Relaxed surfaces of SrBa2TeO6 (R-3)

Miller indices refer to the conventional cell with roughly a = 6.1 Å, c = 14.9 Å. A slab's termination, or an adsorbate's site, needn't be the most stable one. Unless it was free, the lattice is the bulk crystal's, which may come from another functional.

A (01-12) slab (6 Ba, 18 O, 3 Sr and 3 Te atoms), relaxed in r2SCAN with the first 10 atoms held:
30
Lattice="6.051 0 0 0 6.1128 0 0 0 27.015" pbc="T T F"
O 1.692 1.564 12.2
O 4.408 1.858 12.239
Sr 5.927 0 12.426
Te 2.901 3.056 12.426
O 1.395 4.254 12.614
O 4.111 4.548 12.652
O 2.901 2.762 14.338
Ba 2.889 0 14.59
Ba 5.877 3.056 14.563
O 5.865 0.294 14.815
Sr 2.936 3.09 7.933
O 4.625 4.819 7.944
O 1.272 4.835 8.031
Te 5.952 6.094 8.325
O 1.218 1.365 8.374
O 4.625 1.354 8.356
Ba 2.934 0 10.216
O 5.909 5.815 10.159
Ba 5.984 3.038 10.258
O 2.899 3.329 10.463
O 1.34 4.936 16.521
O 4.687 4.627 16.578
Te 5.884 0.033 16.737
Sr 2.885 3.048 16.771
O 4.363 1.195 16.911
O 1.036 1.537 16.879
Ba 0.002 3.192 18.748
O 5.963 5.901 18.658
Ba 2.751 5.964 18.732
O 2.429 3.551 19.093
